Relaxed point defects in Cs6BaBr8 (R-3)

Each is one defect in a periodic cell, named by the atoms that it adds and removes. Nearby atoms may have rearranged, and its site needn't be the most stable one. Unless it was free, the lattice is the bulk crystal's, which may come from another functional.

One Br vacancy (Ba4Br31Cs24, charge -1), relaxed in r2SCAN+rVV10:
59
Lattice="0 12.1068 7.0133 10.4848 -6.0534 7.0133 10.4848 6.0534 -7.0133" pbc="T T T"
Br 11.873 2.257 -1.781
Br 6.511 6.742 -1.781
Br 13.071 9.143 -1.779
Cs 8.473 3.678 -1.749
Cs 13.548 5.495 -1.744
Cs 9.441 8.981 -1.742
Br 5.227 3.011 -0.176
Br 15.749 3.017 -0.182
Br 10.484 12.123 -0.17
Ba 0.002 -0.002 0.001
Ba 10.485 -0.002 0.002
Ba 5.248 9.076 -0.001
Br 2.683 -0.063 1.743
Cs 6.317 0.117 1.693
Cs 16.793 0.112 1.707
Br 19.686 2.345 1.744
Cs 12.726 3.547 1.738
Cs 2.193 3.557 1.707
Cs 7.199 5.36 1.739
Cs 17.714 5.408 1.701
Cs 11.535 9.239 1.744
Cs 7.429 12.63 1.698
Cs 12.47 14.477 1.707
Br 9.097 15.867 1.74
Br 13.149 -0.09 1.784
Br 9.203 2.33 1.75
Br 3.84 6.817 1.789
Br 14.352 6.802 1.752
Br 7.903 9.025 1.756
Br 14.475 11.426 1.785
Br 11.867 -3.788 5.227
Br 6.548 0.713 5.218
Br 17.076 5.311 5.226
Br 1.275 9.773 5.23
Br 7.829 12.126 5.225
Br 18.315 12.168 5.229
Cs 8.51 -2.357 5.3
Cs 13.526 -0.536 5.311
Cs 9.439 2.964 5.27
Br 13.059 3.071 5.264
Br 6.617 5.314 5.263
Cs 3.256 6.707 5.31
Cs 13.685 6.686 5.27
Cs 8.332 8.507 5.278
Cs 18.758 8.54 5.296
Br 11.778 9.768 5.269
Cs 4.19 11.974 5.293
Cs 14.67 11.975 5.31
Br 10.488 6.051 6.931
Ba 5.243 3.022 7.013
Br 10.482 0.007 7.162
Br 5.25 9.074 7.162
Br 15.721 9.07 7.159
Cs 11.538 3.137 8.726
Cs 7.442 6.593 8.724
Cs 12.484 8.415 8.725
Br 7.907 2.977 8.789
Br 14.44 5.351 8.79
Br 9.11 9.823 8.797

One Br vacancy (Ba4Br31Cs24, atomic moments summing to 0.1 μB), relaxed in r2SCAN+rVV10:
59
Lattice="0 12.1068 7.0133 10.4848 -6.0534 7.0133 10.4848 6.0534 -7.0133" pbc="T T T"
Br 11.869 2.282 -1.775
Br 6.532 6.736 -1.775
Br 13.057 9.131 -1.774
Cs 8.469 3.659 -1.733
Cs 13.567 5.499 -1.733
Cs 9.424 8.992 -1.73
Br 5.229 3.011 -0.181
Br 15.748 3.017 -0.182
Br 10.482 12.123 -0.176
Ba 10.488 0.003 0.002
Ba 5.249 9.072 0.001
Ba 15.722 9.076 0.001
Cs 6.322 0.123 1.681
Cs 16.8 0.122 1.702
Br 9.222 2.365 1.748
Cs 2.195 3.547 1.703
Cs 12.748 3.525 1.73
Cs 7.168 5.354 1.73
Cs 17.702 5.408 1.684
Br 14.311 6.799 1.748
Cs 11.543 9.27 1.733
Cs 7.434 12.62 1.684
Cs 12.463 14.481 1.703
Br 2.675 -0.068 1.762
Br 13.151 -0.09 1.783
Br 19.692 2.343 1.764
Br 3.838 6.813 1.784
Br 7.925 8.988 1.751
Br 14.472 11.427 1.784
Br 9.095 15.875 1.762
Br 11.874 -3.787 5.233
Br 6.538 0.713 5.214
Br 13.068 3.077 5.25
Br 6.619 5.302 5.25
Br 17.083 5.3 5.216
Br 1.272 9.767 5.233
Br 7.837 12.139 5.217
Br 18.312 12.172 5.233
Cs 8.521 -2.363 5.303
Cs 13.526 -0.531 5.314
Cs 9.431 2.935 5.287
Cs 3.264 6.706 5.314
Cs 13.713 6.694 5.286
Cs 8.312 8.524 5.29
Cs 18.756 8.553 5.301
Br 11.769 9.773 5.252
Cs 4.181 11.961 5.301
Cs 14.666 11.974 5.313
Br 10.486 6.051 6.885
Ba 0.001 12.104 7.013
Br 10.485 0.006 7.174
Br 5.249 9.075 7.173
Br 15.721 9.072 7.172
Cs 11.541 3.151 8.721
Cs 7.449 6.586 8.721
Cs 12.469 8.412 8.721
Br 7.896 2.965 8.789
Br 14.455 5.349 8.789
Br 9.108 9.837 8.792
